Relaxed surfaces of Pd6Se (P4/mmm)

Miller indices refer to the conventional cell with roughly a = 3.9 Å, c = 7.1 Å. A slab's termination, or an adsorbate's site, needn't be the most stable one. Unless it was free, the lattice is the bulk crystal's, which may come from another functional.

A (001) slab (24 Pd and 4 Se atoms), relaxed in PBEsol:
28
Lattice="5.5479 0 0 0 5.5479 0 0 0 28.3635" pbc="T T F"
Se 0 0 7.389
Pd 1.408 1.408 8.734
Pd 4.139 1.408 8.734
Pd 1.408 4.139 8.734
Pd 4.139 4.139 8.734
Pd 0 0 10.716
Pd 2.774 0 10.652
Pd 0 2.774 10.652
Pd 2.774 2.774 10.657
Pd 1.384 1.384 12.648
Pd 4.164 1.384 12.648
Pd 1.384 4.164 12.648
Pd 4.164 4.164 12.648
Se 0 0 14.195
Se 2.774 2.774 14.168
Pd 1.39 1.39 15.716
Pd 4.158 1.39 15.716
Pd 1.39 4.158 15.716
Pd 4.158 4.158 15.716
Pd 2.774 2.774 17.648
Pd 0 0 17.706
Pd 2.774 0 17.711
Pd 0 2.774 17.711
Pd 1.366 1.366 19.63
Pd 4.182 1.366 19.63
Pd 1.366 4.182 19.63
Pd 4.182 4.182 19.63
Se 2.774 2.774 20.975

A (112) slab (30 Pd and 5 Se atoms), relaxed in PBEsol:
35
Lattice="5.5479 0 0 0 8.9647 0 0 0 23.2606" pbc="T T F"
Se 2.774 1.211 7.155
Pd 1.381 3.273 7.22
Pd 4.167 3.273 7.22
Pd 2.774 5.602 7.337
Pd 0 5.613 7.368
Pd 1.434 8.014 7.485
Pd 4.114 8.014 7.485
Pd 1.397 1.435 9.254
Pd 4.151 1.435 9.254
Se 0 8.359 9.418
Pd 0 3.836 9.497
Pd 2.774 3.856 9.534
Pd 1.372 6.259 9.643
Pd 4.175 6.259 9.643
Pd 1.389 8.661 11.442
Pd 4.159 8.661 11.442
Pd 0 2.098 11.63
Pd 2.774 2.098 11.63
Se 2.774 6.58 11.63
Pd 1.389 4.5 11.818
Pd 4.159 4.5 11.818
Pd 1.372 6.902 13.617
Pd 4.175 6.902 13.617
Pd 2.774 0.34 13.726
Pd 0 0.36 13.764
Se 0 4.801 13.843
Pd 1.397 2.761 14.006
Pd 4.151 2.761 14.006
Pd 1.434 5.147 15.776
Pd 4.114 5.147 15.776
Pd 0 7.547 15.893
Pd 2.774 7.559 15.924
Pd 1.381 0.923 16.041
Pd 4.167 0.923 16.041
Se 2.774 2.985 16.106

A (111) slab (48 Pd and 8 Se atoms), relaxed in PBEsol:
56
Lattice="8.0608 0 0 -3.8184 10.4181 0 0 0 24.6036" pbc="T T F"
Se 3.025 1.124 7.173
Pd 0.812 1.758 7.966
Pd -0.221 4.401 8.006
Pd -1.126 6.911 8.005
Pd -2.049 9.618 7.974
Pd 6.21 2.268 8.517
Pd 5.226 4.886 8.528
Pd 4.302 7.492 8.536
Pd 3.361 10.071 8.503
Pd 4.508 0.169 8.864
Pd 3.535 2.783 8.893
Pd 2.578 5.421 8.98
Pd 1.666 7.949 8.955
Se 1.263 3.512 9.626
Se -0.563 8.559 9.602
Pd -0.144 1.462 10.505
Pd -1.094 4.011 10.545
Pd -2.054 6.648 10.55
Pd -2.976 9.207 10.515
Pd 5.191 1.903 11.003
Pd 3.303 7.118 11.039
Pd 2.344 9.734 11.007
Pd 4.263 4.506 11.05
Pd 2.517 2.415 11.51
Pd 0.616 7.599 11.548
Pd -0.341 10.198 11.487
Pd 1.567 5.015 11.571
Se 1.181 0.432 12.262
Se -0.757 5.632 12.342
Pd 6.918 1.049 13.033
Pd 5.968 3.649 13.093
Pd 5.007 6.284 13.117
Pd 4.05 8.884 13.056
Pd 4.221 1.558 13.553
Pd 3.294 4.162 13.601
Pd 2.322 6.748 13.596
Pd 1.364 9.365 13.565
Pd 1.518 2.053 14.058
Pd 0.568 4.602 14.099
Pd -0.419 7.276 14.089
Pd -1.341 9.834 14.054
Se -0.839 2.552 14.978
Se -2.832 7.924 15.001
Pd 5.907 0.643 15.623
Pd 3 8.533 15.649
Pd 4.95 3.281 15.711
Pd 3.976 5.896 15.74
Pd 3.259 1.178 16.076
Pd 2.275 3.796 16.086
Pd 1.305 6.411 16.101
Pd 0.365 8.99 16.068
Pd 0.645 1.663 16.597
Pd -0.388 4.306 16.638
Pd -1.346 6.864 16.63
Pd -2.269 9.572 16.598
Se 5.46 4.94 17.431

A (100) slab (24 Pd and 4 Se atoms), relaxed in PBEsol with the first 14 atoms held:
28
Lattice="3.9229 0 0 0 7.0418 0 0 0 28.0103" pbc="T T F"
Pd 0 0 11.063
Pd 1.961 1.974 11.063
Se 0 3.521 11.063
Pd 1.961 5.067 11.063
Pd 1.961 0 13.024
Pd 0 1.974 13.024
Pd 0 5.067 13.024
Pd 0 0 14.986
Pd 1.961 1.974 14.986
Se 0 3.521 14.986
Pd 1.961 5.067 14.986
Pd 1.961 0 16.947
Pd 0 1.974 16.947
Pd 0 5.067 16.947
Se 0 3.521 7.09
Pd 1.961 2.013 7.191
Pd 1.961 5.029 7.191
Pd 0 0 7.261
Pd 1.961 0 9.116
Pd 0 2.005 9.102
Pd 0 5.037 9.102
Pd 0 0 18.817
Pd 1.961 2.017 18.891
Pd 1.961 5.024 18.891
Se 0 3.521 19.068
Pd 1.961 0 20.75
Pd 0 1.846 20.822
Pd 0 5.195 20.822

A (223) slab (54 Pd and 9 Se atoms), relaxed in PBEsol with the first 21 atoms held:
63
Lattice="5.5479 0 0 2.7739 16.3584 0 0 0 24.6194" pbc="T T F"
Pd 1.387 7.057 10.722
Pd 4.161 7.057 10.722
Pd 2.774 4.651 10.912
Pd 5.548 4.651 10.912
Pd 1.387 2.246 11.102
Pd 4.161 2.246 11.102
Se 5.548 0.209 11.509
Pd 4.161 14.53 11.916
Pd 6.935 14.53 11.916
Pd 2.774 12.125 12.106
Pd 5.548 12.125 12.106
Pd 4.161 9.72 12.296
Pd 6.935 9.72 12.296
Se 2.774 7.683 12.703
Pd 1.387 5.646 13.11
Pd 4.161 5.646 13.11
Pd 2.774 3.24 13.3
Pd 5.548 3.24 13.3
Pd 1.387 0.835 13.49
Pd 4.161 0.835 13.49
Se 5.548 15.156 13.897
Pd 1.332 0.968 7.311
Pd 4.216 0.968 7.311
Pd 2.774 14.965 7.426
Pd 5.548 14.955 7.452
Pd 4.169 12.625 7.577
Pd 6.926 12.625 7.577
Se 2.774 10.586 7.802
Pd 4.123 8.525 8.399
Pd 6.973 8.525 8.399
Pd 2.774 6.084 8.532
Pd 5.548 6.122 8.569
Pd 1.346 3.744 8.676
Pd 4.202 3.744 8.676
Se 2.774 1.839 9.007
Pd 4.188 15.992 9.622
Pd 6.908 15.992 9.622
Pd 5.548 13.528 9.751
Pd 2.774 13.553 9.78
Pd 4.149 11.109 9.863
Pd 6.947 11.109 9.863
Se 5.548 9.114 10.312
Pd 4.15 13.15 14.349
Pd 6.946 13.15 14.349
Pd 2.774 10.707 14.436
Pd 5.548 10.731 14.466
Pd 4.18 8.291 14.626
Pd 6.916 8.291 14.626
Se 5.548 6.191 15.09
Pd 1.385 4.149 15.568
Pd 4.162 4.149 15.568
Pd 2.774 1.766 15.656
Pd 5.548 1.776 15.674
Pd 4.124 15.714 15.809
Pd 6.971 15.714 15.809
Se 2.774 13.651 16.416
Pd 4.173 11.63 16.636
Pd 6.922 11.63 16.636
Pd 2.774 9.3 16.816
Pd 5.548 9.277 16.786
Pd 1.406 6.917 16.985
Pd 4.142 6.917 16.985
Se 2.774 4.953 17.415

A (100) slab (48 Pd and 8 Se atoms), relaxed in PBEsol:
56
Lattice="3.9229 0 0 0 14.0835 0 0 0 29.9718" pbc="T T F"
Pd 0 5.255 7.273
Pd 0 8.829 7.273
Pd 1.961 7.042 7.356
Se 0 3.41 8.905
Se 0 10.674 8.905
Pd 1.961 4.946 9.118
Pd 1.961 9.137 9.118
Pd 1.961 1.944 9.187
Pd 1.961 12.14 9.187
Pd 0 0 9.256
Pd 0 7.042 9.285
Pd 0 4.943 11.017
Pd 0 9.141 11.017
Pd 1.961 0 11.139
Pd 0 1.997 11.101
Pd 1.961 7.042 11.06
Pd 0 12.086 11.101
Se 0 3.507 13.038
Pd 1.961 5.058 12.979
Pd 0 7.042 12.952
Pd 1.961 9.025 12.979
Se 0 10.577 13.038
Pd 0 0 13.061
Pd 1.961 1.977 13.078
Pd 1.961 12.107 13.078
Pd 1.961 7.042 14.93
Pd 1.961 0 15.042
Pd 0 1.952 15.019
Pd 0 5.089 14.952
Pd 0 8.994 14.952
Pd 0 12.131 15.019
Se 0 3.535 16.934
Pd 1.961 5.065 16.893
Pd 0 7.042 16.911
Pd 1.961 9.018 16.893
Se 0 10.548 16.934
Pd 0 0 17.02
Pd 1.961 1.984 16.993
Pd 1.961 12.1 16.993
Pd 1.961 7.042 18.833
Pd 1.961 0 18.912
Pd 0 5.044 18.871
Pd 0 9.039 18.871
Pd 0 2.099 18.955
Pd 0 11.985 18.955
Pd 0 0 20.687
Pd 0 7.042 20.715
Pd 1.961 5.098 20.785
Pd 1.961 8.986 20.785
Pd 1.961 2.095 20.854
Pd 1.961 11.988 20.854
Se 0 3.632 21.067
Se 0 10.451 21.067
Pd 1.961 0 22.616
Pd 0 1.787 22.698
Pd 0 12.297 22.698

A (101) slab (48 Pd and 8 Se atoms), relaxed in PBEsol:
56
Lattice="3.9229 0 0 0 16.1215 0 0 0 27.9881" pbc="T T F"
Pd 0 0.281 7.349
Pd 0 13.809 7.886
Pd 0 5.627 8.09
Pd 1.961 1.903 8.242
Se 0 11.463 8.44
Se 0 3.275 8.704
Pd 1.961 15.375 8.866
Pd 1.961 7.174 8.972
Pd 1.961 10.09 9.043
Pd 1.961 12.771 9.472
Pd 1.961 4.485 9.642
Pd 0 0.937 9.932
Pd 0 8.666 9.892
Pd 0 14.333 10.577
Pd 0 6.127 10.741
Pd 0 11.525 11.031
Pd 0 3.467 11.303
Pd 1.961 16 11.595
Pd 1.961 7.873 11.673
Se 0 9.296 12.216
Pd 1.961 13.246 12.178
Se 0 1.204 12.345
Pd 1.961 5.184 12.379
Pd 1.961 10.622 12.916
Pd 1.961 2.551 13.091
Pd 0 14.954 13.204
Pd 0 6.94 13.352
Pd 0 12.298 13.893
Pd 0 4.248 14.095
Pd 0 9.606 14.636
Pd 0 1.591 14.784
Pd 1.961 13.995 14.897
Pd 1.961 5.923 15.072
Pd 1.961 11.362 15.609
Se 0 15.342 15.643
Pd 1.961 3.3 15.81
Se 0 7.25 15.772
Pd 1.961 8.672 16.315
Pd 1.961 0.545 16.393
Pd 0 13.078 16.685
Pd 0 5.021 16.957
Pd 0 10.418 17.248
Pd 0 2.213 17.412
Pd 0 7.88 18.096
Pd 0 15.609 18.057
Pd 1.961 12.06 18.346
Pd 1.961 3.775 18.516
Pd 1.961 6.455 18.945
Pd 1.961 9.372 19.016
Pd 1.961 1.17 19.122
Se 0 13.27 19.284
Se 0 5.083 19.548
Pd 1.961 14.642 19.747
Pd 0 10.919 19.898
Pd 0 2.737 20.103
Pd 0 0.143 20.639

A (212) slab (84 Pd and 14 Se atoms), relaxed in PBEsol:
98
Lattice="10.5425 0 0 1.1356 13.0925 0 0 0 25.2718" pbc="T T F"
Se 5.312 0.032 7.159
Pd 0.233 0.015 7.392
Pd 4.076 12.92 7.592
Pd 9.453 2.267 7.919
Pd 1.635 2.177 8.047
Pd 4.887 8.721 8.001
Pd 10.224 8.924 7.958
Pd 4.34 2.096 8.062
Pd 7.558 8.792 8.099
Se 8.358 4.386 8.432
Se 3.627 10.722 8.496
Pd 6.148 11.11 8.506
Pd 0.395 4.41 8.629
Pd 9.4 6.583 8.689
Pd 3.038 4.382 8.783
Pd 8.88 11.054 8.811
Pd 5.862 4.333 8.916
Pd 1.199 10.926 8.945
Pd 6.416 0.265 9.307
Pd 1.595 6.701 9.342
Pd 9.145 0.117 9.53
Pd 4.328 6.595 9.503
Pd 6.969 6.625 9.63
Pd 2.514 13.081 9.766
Pd 7.823 2.496 10.111
Se 11.216 8.809 10.126
Se 5.373 2.344 10.239
Pd 3.128 8.932 10.16
Pd 10.604 2.328 10.388
Pd 5.932 8.956 10.414
Pd 2.886 2.23 10.494
Pd 8.753 8.748 10.493
Pd 9.23 4.703 10.849
Pd 4.515 11.243 10.81
Pd 1.486 4.58 11.115
Pd 7.356 11.144 11.064
Pd 4.26 4.445 11.194
Pd 10.157 10.985 11.221
Pd 4.867 0.367 11.682
Pd 10.657 6.909 11.729
Pd 7.651 0.272 11.84
Se 8.157 6.761 11.818
Se 2.4 0.237 11.878
Pd 2.916 6.796 11.917
Pd 5.662 6.706 12.03
Pd 10.414 0.146 12.055
Pd 6.298 2.611 12.482
Pd 1.553 9.159 12.453
Pd 9.083 2.478 12.636
Pd 4.379 9.024 12.636
Pd 1.325 2.344 12.789
Pd 7.206 8.889 12.818
Pd 7.752 4.809 13.217
Pd 3.097 11.341 13.242
Se 5.223 4.718 13.394
Pd 10.515 4.683 13.432
Pd 5.843 11.251 13.354
Pd 8.644 11.139 13.543
Se 11.144 11.286 13.454
Pd 2.756 4.588 13.59
Pd 3.363 0.51 14.078
Pd 9.144 7.063 14.051
Pd 6.137 0.375 14.157
Pd 1.402 6.904 14.207
Pd 8.936 0.252 14.423
Pd 4.243 6.805 14.462
Pd 4.737 2.725 14.778
Pd 10.548 9.299 14.779
Pd 7.561 2.627 14.884
Pd 2.827 9.092 14.858
Se 2.25 2.611 15.033
Pd 5.63 9.115 15.112
Se 8.085 9.239 15.146
Pd 10.342 2.459 15.161
Pd 6.244 4.967 15.506
Pd 1.789 11.422 15.642
Pd 9.02 4.838 15.741
Pd 4.431 11.452 15.769
Pd 7.164 11.347 15.93
Pd 1.207 4.69 15.964
Pd 7.56 7.122 16.327
Pd 1.761 0.622 16.356
Pd 4.585 0.573 16.489
Pd 10.421 6.993 16.461
Pd 7.228 0.545 16.643
Pd 9.901 11.465 16.583
Se 9.807 0.569 16.84
Pd 2.61 6.937 16.766
Se 5.131 7.326 16.776
Pd 5.988 2.778 17.225
Pd 3.283 2.859 17.21
Pd 1.2 9.256 17.172
Pd 9.077 9.123 17.314
Pd 3.871 9.327 17.27
Pd 8.713 2.688 17.352
Pd 4.682 5.128 17.68
Pd 7.39 4.94 17.88
Se 2.311 4.923 18.113

A (301) slab (96 Pd and 16 Se atoms), relaxed in PBEsol:
112
Lattice="3.9229 0 0 0 42.9728 0 0 0 24.5653" pbc="T T F"
Pd 0 0.215 7.382
Pd 0 12.511 7.616
Pd 0 34.009 7.553
Pd 1.961 2.064 7.664
Pd 1.961 23.634 7.748
Se 0 3.538 7.753
Se 0 25.026 7.767
Pd 1.961 35.743 8.005
Pd 1.961 4.978 8.116
Pd 1.961 14.229 8.084
Pd 1.961 26.498 8.091
Pd 0 37.517 8.228
Pd 0 15.976 8.262
Pd 0 6.888 8.531
Pd 0 28.397 8.493
Pd 0 19.544 8.745
Se 0 31.848 8.746
Pd 0 40.896 8.749
Pd 1.961 8.839 8.827
Se 0 10.332 8.773
Pd 1.961 30.35 8.777
Pd 1.961 21.299 9.134
Pd 1.961 42.735 9.16
Pd 1.961 11.803 9.327
Pd 1.961 33.323 9.275
Pd 0 23.124 9.487
Pd 0 1.722 9.568
Pd 0 35.369 9.884
Pd 0 4.596 10.021
Pd 0 13.874 9.953
Pd 0 26.112 9.999
Se 0 17.522 10.072
Pd 1.961 37.415 10.202
Se 0 38.952 10.152
Pd 1.961 15.958 10.272
Pd 1.961 28.055 10.346
Pd 1.961 6.541 10.38
Pd 1.961 18.961 10.582
Pd 0 30.013 10.649
Pd 1.961 40.418 10.629
Pd 0 8.503 10.696
Pd 0 11.41 11.147
Pd 0 20.902 11.103
Pd 0 32.929 11.112
Pd 0 42.36 11.11
Pd 1.961 1.288 11.525
Pd 1.961 22.813 11.477
Pd 1.961 34.963 11.618
Se 0 2.784 11.748
Pd 1.961 13.463 11.656
Se 0 24.29 11.698
Pd 1.961 25.78 11.938
Pd 1.961 4.27 11.968
Pd 0 15.524 12.146
Pd 0 37.006 12.087
Pd 0 6.192 12.3
Pd 0 27.709 12.266
Pd 0 18.377 12.419
Pd 0 39.868 12.479
Pd 1.961 8.121 12.628
Pd 1.961 29.63 12.598
Se 0 31.117 12.817
Se 0 9.61 12.868
Pd 1.961 20.438 12.909
Pd 1.961 41.91 12.947
Pd 1.961 32.612 13.041
Pd 1.961 11.088 13.089
Pd 0 22.491 13.418
Pd 0 0.972 13.453
Pd 0 12.999 13.463
Pd 0 34.514 13.455
Pd 0 3.888 13.916
Pd 0 25.398 13.87
Pd 1.961 36.455 13.936
Pd 1.961 14.94 13.983
Pd 1.961 5.846 14.219
Pd 1.961 27.36 14.185
Pd 1.961 17.943 14.293
Se 0 37.922 14.413
Pd 1.961 39.458 14.363
Se 0 16.379 14.493
Pd 0 29.305 14.545
Pd 0 7.789 14.567
Pd 0 20.026 14.612
Pd 0 41.505 14.681
Pd 0 32.179 14.997
Pd 0 10.777 15.078
Pd 1.961 22.098 15.238
Pd 1.961 0.578 15.29
Pd 1.961 12.601 15.431
Pd 1.961 34.139 15.405
Pd 1.961 25.061 15.739
Se 0 2.052 15.819
Pd 1.961 3.551 15.788
Pd 0 14.357 15.82
Se 0 23.569 15.792
Pd 0 35.978 15.817
Pd 0 27.012 16.035
Pd 0 5.504 16.072
Pd 0 17.925 16.303
Pd 0 39.356 16.337
Pd 1.961 28.922 16.45
Pd 1.961 7.403 16.474
Pd 1.961 19.671 16.481
Pd 1.961 41.13 16.561
Se 0 8.875 16.799
Pd 1.961 10.267 16.817
Se 0 30.363 16.812
Pd 0 21.389 16.949
Pd 1.961 31.836 16.901
Pd 0 42.865 17.012
Pd 0 33.686 17.183

A (312) slab (54 Pd and 9 Se atoms), relaxed in PBEsol:
63
Lattice="8.9647 0 0 2.0979 10.3316 0 0 0 23.7825" pbc="T T F"
Se 4.587 1.322 7.193
Pd 9.547 4.01 7.288
Pd 6.214 9.25 7.311
Pd 9.03 1.412 7.417
Pd 5.518 6.566 7.41
Pd 10.331 9.213 7.39
Pd 4.795 3.809 7.603
Pd 2.511 2.244 8.161
Se 2.674 4.808 8.185
Pd 7.874 7.43 8.317
Pd 6.615 2.012 8.391
Pd 7.214 4.743 8.41
Pd 3.825 9.921 8.436
Pd 3.097 7.23 8.454
Se 9.915 8.08 9.403
Pd 4.152 0.492 9.48
Pd 9.611 5.633 9.453
Pd 5.52 8.113 9.62
Pd 8.932 2.916 9.658
Pd 4.771 5.464 9.718
Pd 8.237 0.214 9.762
Pd 2.443 3.864 10.513
Pd 1.721 1.144 10.688
Pd 7.946 8.99 10.677
Se 6.198 1.129 10.753
Pd 6.532 3.58 10.831
Pd 7.229 6.262 10.797
Pd 3.103 8.727 10.801
Pd 4.106 2.009 11.742
Pd 9.683 7.169 11.741
Se 4.482 4.469 11.891
Pd 8.965 4.469 11.891
Pd 5.531 9.634 11.891
Pd 8.246 1.769 12.042
Pd 4.859 6.929 12.041
Pd 5.862 0.21 12.982
Pd 1.735 2.675 12.986
Pd 2.433 5.357 12.951
Se 2.767 7.808 13.029
Pd 7.244 7.793 13.095
Pd 3.117 10.279 13.106
Pd 6.522 5.073 13.27
Pd 9.693 8.723 14.021
Pd 4.193 3.474 14.065
Pd 8.997 6.021 14.125
Pd 3.444 0.825 14.162
Pd 8.318 3.304 14.329
Pd 4.813 8.446 14.303
Se 8.014 0.857 14.38
Pd 5.867 1.707 15.328
Pd 7.237 9.348 15.346
Pd 1.751 4.194 15.373
Pd 2.35 6.925 15.392
Pd 1.091 1.507 15.465
Se 6.29 4.13 15.598
Pd 6.454 6.693 15.622
Pd 4.169 5.128 16.179
Pd 3.447 2.371 16.372
Pd 8.899 7.525 16.365
Pd 9.696 10.055 16.392
Pd 8.382 4.928 16.494
Pd 4.848 10.019 16.472
Se 4.378 7.615 16.59

A (213) slab (96 Pd and 16 Se atoms), relaxed in PBEsol:
112
Lattice="8.9647 0 0 3.4334 17.2047 0 0 0 25.522" pbc="T T F"
Pd 12.287 17 7.385
Pd 5.662 15.721 7.507
Pd 3.833 7.153 7.561
Se 5.918 5.859 7.729
Se 7.755 14.452 7.753
Pd 9.907 15.765 7.943
Pd 1.553 5.81 7.952
Pd 3.356 14.412 7.997
Pd 3.921 4.496 8.155
Pd 5.721 13.087 8.197
Pd 8.142 4.401 8.265
Pd 8.058 6.99 8.261
Pd 9.921 13.154 8.387
Pd 1.602 3.178 8.605
Pd 3.384 11.818 8.679
Pd 3.974 1.882 8.801
Pd 5.744 10.486 8.849
Se 6.038 0.647 9.078
Pd 8.195 1.792 9.082
Se 7.839 9.252 9.075
Pd 1.68 0.538 9.243
Pd 9.963 10.493 9.155
Pd 3.405 9.19 9.268
Pd 5.718 7.798 9.43
Pd 7.497 16.372 9.408
Pd 10.067 7.884 9.709
Pd 11.678 16.421 9.876
Pd 5.79 5.105 10.096
Pd 3.366 6.45 10.08
Pd 7.55 13.706 10.139
Pd 5.118 15.055 10.084
Pd 9.885 5.145 10.471
Se 7.837 3.759 10.567
Pd 11.669 13.711 10.562
Pd 3.37 3.768 10.685
Pd 5.142 12.372 10.748
Se 9.587 12.392 10.654
Pd 5.776 2.429 10.827
Pd 7.546 11.022 10.862
Pd 0.978 2.458 11.138
Pd 2.733 11.063 11.23
Pd 3.401 1.065 11.395
Pd 7.545 8.341 11.433
Pd 5.127 9.681 11.444
Pd 9.271 16.953 11.45
Pd 2.742 8.379 11.916
Pd 4.489 16.976 11.919
Se 9.6 7.058 12
Pd 5.149 7.015 12.067
Pd 6.89 15.62 12.081
Se 11.338 15.629 12.1
Pd 7.547 5.649 12.185
Pd 9.281 14.275 12.26
Pd 2.694 5.702 12.579
Pd 4.462 14.316 12.632
Pd 5.129 4.342 12.737
Pd 6.888 12.939 12.785
Pd 7.555 2.965 12.89
Pd 9.323 11.579 12.943
Pd 2.735 3.006 13.262
Pd 4.47 11.632 13.337
Se 0.679 1.652 13.422
Pd 5.127 1.661 13.441
Se 2.417 10.223 13.522
Pd 6.868 10.266 13.455
Pd 7.528 0.305 13.603
Pd 9.274 8.901 13.606
Pd 2.746 0.328 14.072
Pd 6.89 7.6 14.078
Pd 4.471 8.94 14.089
Pd 8.616 16.216 14.127
Pd 9.284 6.217 14.292
Pd 11.038 14.823 14.384
Pd 4.471 6.259 14.66
Pd 6.241 14.852 14.695
Pd 6.875 4.909 14.774
Pd 8.647 13.512 14.837
Se 2.43 4.888 14.868
Pd 9.312 3.57 14.96
Se 4.18 13.522 14.955
Pd 11.097 12.135 15.051
Pd 6.899 2.226 15.438
Pd 4.466 3.575 15.383
Pd 8.651 10.831 15.442
Pd 6.227 12.176 15.426
Pd 0.339 0.86 15.646
Pd 1.95 9.396 15.813
Pd 4.52 0.908 16.114
Pd 6.299 9.482 16.092
Pd 8.612 8.09 16.254
Pd 10.337 16.743 16.279
Pd 2.054 6.788 16.367
Se 4.178 8.028 16.447
Pd 3.822 15.489 16.44
Se 5.979 16.634 16.444
Pd 6.273 6.795 16.673
Pd 8.042 15.399 16.721
Pd 8.633 5.463 16.843
Pd 10.415 14.103 16.917
Pd 2.096 4.126 17.135
Pd 6.296 4.194 17.325
Pd 3.959 10.291 17.261
Pd 3.875 12.88 17.257
Pd 8.096 12.785 17.367
Pd 8.661 2.869 17.525
Pd 2.11 1.516 17.579
Pd 10.464 11.471 17.57
Se 4.262 2.829 17.769
Se 6.099 11.422 17.793
Pd 6.355 1.559 18.015
Pd 8.183 10.128 17.961
Pd 8.694 0.281 18.137

A (110) slab (24 Pd and 4 Se atoms), relaxed in PBEsol with the first 11 atoms held:
28
Lattice="5.5479 0 0 0 7.0418 0 0 0 25.3758" pbc="T T F"
Pd 1.387 1.974 11.301
Pd 4.161 1.974 11.301
Pd 1.387 5.067 11.301
Pd 4.161 5.067 11.301
Pd 0 0 12.688
Pd 2.774 0 12.688
Se 0 3.521 12.688
Pd 1.387 1.974 14.075
Pd 4.161 1.974 14.075
Pd 1.387 5.067 14.075
Pd 4.161 5.067 14.075
Se 0 3.521 7.254
Pd 1.381 1.981 8.551
Pd 4.167 1.981 8.551
Pd 1.381 5.061 8.551
Pd 4.167 5.061 8.551
Pd 0 0 9.864
Pd 2.774 0 9.886
Se 2.774 3.521 9.881
Pd 0 0 15.442
Pd 2.774 0 15.383
Se 2.774 3.521 15.633
Pd 1.331 2.033 16.843
Pd 4.217 2.033 16.843
Pd 1.331 5.008 16.843
Pd 4.217 5.008 16.843
Pd 0 0 18.046
Pd 2.774 0 17.975
